Relaxed structures: Gd on GaP(001)

The contact is strained to fit the semiconductor's face, in one or more orientations, and the learned potential PET-MAD chose the terminations. DFT then relaxed each cell, with the semiconductor's middle held.

A periodic cell with two interfaces (Ga32Gd29P38), relaxed in r2SCAN:
99
Lattice="3.8537 3.8537 0 -7.7075 7.7075 0 -2.6717 5.7847 38.6657" pbc="T T T"
P 0 1.927 0.681
P -3.854 5.781 0.681
P 0 5.781 0.681
P -3.854 9.634 0.681
Ga -1.927 5.781 2.044
Ga 1.927 5.781 2.044
Ga -5.781 9.634 2.044
Ga -1.927 9.634 2.044
P -1.927 3.854 3.406
P 1.927 3.854 3.406
P -5.781 7.707 3.406
P -1.927 7.707 3.406
Ga 0 3.854 4.769
Ga -3.854 7.707 4.769
Ga 0 7.707 4.769
Ga -3.854 11.561 4.769
P 0.044 1.915 6.131
P -3.913 5.788 6.096
P 0.032 5.771 6.129
P -3.862 9.636 6.147
Ga -1.967 5.851 7.373
Ga 1.99 5.711 7.481
Ga -1.949 9.673 7.538
Ga -5.769 9.502 7.553
P -1.889 3.876 8.717
P -2.009 7.722 8.801
P -5.797 7.659 9.011
P -5.729 11.482 8.962
Ga 0.05 4.513 10.011
Ga -0.022 7.31 10.026
Ga -3.936 12.19 10.369
Gd -2.387 5.854 10.75
Gd -5.156 9.12 11.236
P -0.635 4.2 12.354
Gd 1.232 6.192 12.524
P -3.646 7.251 12.642
Gd -1.586 9.033 12.74
Ga -3.413 11.687 13.019
Gd -2.058 5.674 14.466
P -0.101 7.567 14.484
Gd -7.071 10.687 14.494
P -5.097 12.564 14.518
P -2.753 10.122 14.928
Gd -4.67 8.177 15.027
Gd 1.22 6.197 16.449
Gd -1.307 8.739 16.784
Gd -4.021 11.412 16.934
Gd -2.007 5.575 18.411
Gd -7.13 10.671 18.666
Gd -4.534 8.092 18.985
Gd 1.217 6.172 19.761
Gd -3.902 11.28 20.226
Gd -1.092 8.58 20.502
Gd -1.221 4.702 21.6
Gd -6.162 9.639 22.109
Gd -3.429 7.215 22.588
Gd -5.611 12.806 22.967
Gd -2.6 10.425 23.26
Gd -0.282 7.552 23.996
Gd -8.253 11.453 24.721
P -3.576 12.607 24.85
Gd -4.853 9.618 25.469
Gd -2.777 5.986 26.5
Gd -6.28 13.36 26.71
P -0.57 7.681 27.339
P -8.526 11.659 27.525
P -4.624 7.87 27.63
P -4.529 11.337 27.746
Gd -2.352 9.591 28.377
Gd -6.791 9.628 28.466
Ga -1.943 6.741 29.203
Ga -7.222 12.499 29.375
Gd 1.166 7.729 29.747
Ga -4.067 7.739 30
Ga -5.072 11.532 30.065
P -0.759 9.568 31.035
P -8.46 13.54 31.101
P -4.586 13.585 31.066
P -4.624 9.612 31.282
Ga -2.717 5.803 32.527
Ga -2.61 9.647 32.526
Ga -6.493 13.48 32.535
Ga -6.602 9.629 32.552
P -2.672 7.712 33.897
P -6.525 11.565 33.897
P -2.672 11.565 33.897
P -6.525 15.419 33.897
Ga -4.599 7.712 35.259
Ga -0.745 7.712 35.259
Ga -8.452 11.565 35.259
Ga -4.599 11.565 35.259
P -4.599 9.638 36.622
P -0.745 9.638 36.622
P -8.452 13.492 36.622
P -4.599 13.492 36.622
Ga -2.672 5.785 37.984
Ga -6.525 9.638 37.984
Ga -2.672 9.638 37.984
Ga -6.525 13.492 37.984
